Relaxed point defects in Ga2Zr7N7 (P4/nmm)

Each is one defect in a periodic cell, named by the atoms that it adds and removes. Nearby atoms may have rearranged, and its site needn't be the most stable one. Unless it was free, the lattice is the bulk crystal's, which may come from another functional.

One Ga vacancy (Ga15N56Zr56), relaxed in r2SCAN:
127
Lattice="9.1648 0 0 0 9.1648 0 0 0 19.9442" pbc="T T T"
N 3.437 1.146 0.001
N 8.019 1.146 0.001
N 1.146 3.437 0.001
Zr 3.438 3.438 0.009
N 5.728 3.438 0.002
Zr 8.018 3.438 0.009
N 3.438 5.728 0.002
Zr 5.728 5.728 0.006
N 8.018 5.728 0.002
N 1.146 8.019 0.001
Zr 3.438 8.018 0.009
N 5.728 8.018 0.002
Zr 8.018 8.018 0.009
N 1.146 1.146 2.257
Zr 3.434 1.146 2.294
N 5.728 1.146 2.288
Zr 8.022 1.146 2.294
Zr 1.146 3.434 2.294
N 3.436 3.436 2.273
Zr 5.728 3.433 2.3
N 8.02 3.436 2.273
N 1.146 5.728 2.288
Zr 3.433 5.728 2.3
N 5.728 5.728 2.288
Zr 8.023 5.728 2.3
Zr 1.146 8.022 2.294
N 3.436 8.02 2.273
Zr 5.728 8.023 2.3
N 8.02 8.02 2.273
Zr 1.146 1.146 4.537
N 3.438 1.146 4.639
Zr 5.728 1.146 4.568
N 8.018 1.146 4.639
N 1.146 3.438 4.639
Zr 3.44 3.44 4.551
Zr 8.016 3.44 4.551
Zr 1.146 5.728 4.568
Zr 5.728 5.728 4.563
N 1.146 8.018 4.639
Zr 3.44 8.016 4.551
Zr 8.016 8.016 4.551
N 5.728 3.436 4.659
N 3.436 5.728 4.659
N 8.019 5.728 4.659
N 5.728 8.019 4.659
N 1.146 1.146 6.784
N 5.728 1.146 6.839
N 3.441 3.441 6.809
N 8.015 3.441 6.809
N 1.146 5.728 6.839
N 5.728 5.728 6.844
N 3.441 8.015 6.809
N 8.015 8.015 6.809
Zr 3.378 1.146 6.897
Zr 8.078 1.146 6.897
Zr 1.146 3.378 6.897
Zr 5.728 3.418 6.903
Zr 3.418 5.728 6.903
Zr 8.038 5.728 6.903
Zr 5.728 8.038 6.903
Zr 1.146 8.078 6.897
Ga 5.728 1.146 8.903
Ga 1.146 5.728 8.903
Ga 5.728 5.728 8.899
Ga 3.094 1.146 9.837
Ga 8.362 1.146 9.837
Ga 1.146 3.094 9.837
Ga 1.146 8.362 9.837
Ga 5.728 3.391 9.995
Ga 3.391 5.728 9.995
Ga 8.065 5.728 9.995
Ga 5.728 8.065 9.995
Ga 3.414 3.414 11.063
Ga 8.042 3.414 11.063
Ga 3.414 8.042 11.063
Ga 8.042 8.042 11.063
Zr 3.439 1.146 13.064
N 5.728 1.146 13.142
Zr 8.017 1.146 13.064
Zr 1.146 3.439 13.064
N 3.438 3.438 13.119
Zr 5.728 3.43 13.058
N 8.018 3.438 13.119
N 1.146 5.728 13.142
Zr 3.43 5.728 13.058
N 5.728 5.728 13.131
Zr 8.026 5.728 13.058
Zr 1.146 8.017 13.064
N 3.438 8.018 13.119
Zr 5.728 8.026 13.058
N 8.018 8.018 13.119
N 1.146 1.146 13.154
N 3.436 1.146 15.3
N 8.02 1.146 15.3
N 1.146 3.436 15.3
N 5.728 3.438 15.304
N 3.438 5.728 15.304
N 8.018 5.728 15.304
N 1.146 8.02 15.3
N 5.728 8.018 15.304
Zr 1.146 1.146 15.403
Zr 5.728 1.146 15.403
Zr 3.434 3.434 15.394
Zr 8.022 3.434 15.394
Zr 1.146 5.728 15.403
Zr 5.728 5.728 15.396
Zr 3.434 8.022 15.394
Zr 8.022 8.022 15.394
N 1.146 1.146 17.676
Zr 3.439 1.146 17.65
N 5.728 1.146 17.68
Zr 8.017 1.146 17.65
Zr 1.146 3.439 17.65
N 3.439 3.439 17.669
Zr 5.728 3.438 17.653
N 8.017 3.439 17.669
N 1.146 5.728 17.68
Zr 3.438 5.728 17.653
N 5.728 5.728 17.68
Zr 8.018 5.728 17.653
Zr 1.146 8.017 17.65
N 3.439 8.017 17.669
Zr 5.728 8.018 17.653
N 8.017 8.017 17.669
Zr 1.146 1.146 19.932
Zr 5.728 1.146 19.942
Zr 1.146 5.728 19.942
